Relaxed crystal structures

Ba2US6 (P42/nmc), relaxed in PBE:
{"group": "P4_2/nmc", "origin": 2, "cell": {"a": 5.449, "c": 15.906}, "sites": [["Ba", "4c", 0.75, 0.25, 0.1154], ["U", "2a", 0.75, 0.25, 0.75], ["S", "4d", 0.25, 0.25, 0.2296], ["S", "8g", 0.25, 0.5569, 0.4141]]}

BaUS3 (Pnma), relaxed in PBE:
{"group": "Pnma", "cell": {"a": 7.489, "b": 10.391, "c": 7.245}, "sites": [["Ba", "4c", 0.0592, 0.25, 0.9841], ["U", "4b", 0, 0, 0.5], ["S", "4c", 0.4775, 0.25, 0.0867], ["S", "8d", 0.2941, 0.0456, 0.7047]]}

BaU2S4 (I-42d), relaxed in PBE:
{"group": "I-42d", "cell": {"a": 8.631, "c": 8.656}, "sites": [["Ba", "4a", 0, 0, 0], ["U", "8d", 0.6223, 0.25, 0.125], ["S", "16e", 0.0817, 0.8352, 0.3154]]}

BaU2Te4 (Cmcm), relaxed in PBE:
{"group": "Cmcm", "cell": {"a": 4.522, "b": 14.649, "c": 15.413}, "sites": [["Ba", "4c", 0, 0.3918, 0.25], ["U", "8f", 0, 0.1343, 0.0612], ["Te", "4c", 0, 0.0686, 0.25], ["Te", "4b", 0, 0.5, 0], ["Te", "8f", 0, 0.2318, 0.6177]]}

Ba3USb3 (R3c), relaxed in PBE:
{"group": "R3c", "cell": {"a": 14.719, "c": 8.476}, "sites": [["U", "6a", 0, 0, 0.162], ["Ba", "18b", 0.8809, 0.2585, 0.6379], ["Sb", "18b", 0.8517, 0.0379, 0.434]]}

BaUAu4 (P6/mmm), relaxed in PBE:
{"group": "P6/mmm", "cell": {"a": 4.802, "c": 7.79}, "sites": [["U", "1a", 0, 0, 0], ["Ba", "1b", 0, 0, 0.5], ["Au", "4h", "1/3", "2/3", 0.1986]]}

BaUHg6 (P-6m2), relaxed in PBE:
{"group": "P-6m2", "cell": {"a": 7.022, "c": 5.171}, "sites": [["U", "1c", "1/3", "2/3", 0], ["Ba", "1f", "2/3", "1/3", 0.5], ["Hg", "3j", 0.8488, 0.1512, 0], ["Hg", "3k", 0.1736, 0.8264, 0.5]]}

BaU3Te5 (Cmcm), relaxed in PBE:
{"group": "Cmcm", "cell": {"a": 4.6, "b": 14.192, "c": 18.791}, "sites": [["Ba", "4c", 0, 0.5295, 0.25], ["U", "4a", 0, 0, 0], ["U", "8f", 0, 0.2723, 0.0923], ["Te", "4c", 0, 0.21, 0.25], ["Te", "8f", 0, 0.3717, 0.5587], ["Te", "8f", 0, 0.0974, 0.6455]]}

BaU2Au6 (P6/mmm), relaxed in PBE:
{"group": "P6/mmm", "cell": {"a": 4.838, "c": 10.733}, "sites": [["Ba", "1b", 0, 0, 0.5], ["U", "2e", 0, 0, 0.1322], ["Au", "2c", "1/3", "2/3", 0], ["Au", "4h", "1/3", "2/3", 0.2836]]}

BaU2Po6 (Immm), relaxed in PBE:
{"group": "Immm", "cell": {"a": 4.447, "b": 6.51, "c": 23.598}, "sites": [["Ba", "2a", 0, 0, 0], ["U", "4j", 0.5, 0, 0.3223], ["Po", "4i", 0, 0, 0.2245], ["Po", "8l", 0, 0.2478, 0.3999]]}

BaU2Te6 (Amm2), relaxed in PBE:
{"group": "Amm2", "cell": {"a": 4.324, "b": 6.225, "c": 46.134}, "sites": [["Ba", "2a", 0, 0, 0], ["Ba", "2b", 0.5, 0, 0.7484], ["U", "2a", 0, 0, 0.5885], ["U", "2b", 0.5, 0, 0.1601], ["U", "2b", 0.5, 0, 0.8403], ["U", "2a", 0, 0, 0.4112], ["Te", "2a", 0, 0, 0.1118], ["Te", "2b", 0.5, 0, 0.6368], ["Te", "2b", 0.5, 0, 0.3626], ["Te", "2a", 0, 0, 0.8884], ["Te", "4e", 0.5, 0.2517, 0.0504], ["Te", "4d", 0, 0.2478, 0.1985], ["Te", "4d", 0, 0.2495, 0.3013], ["Te", "4e", 0.5, 0.2481, 0.4497]]}
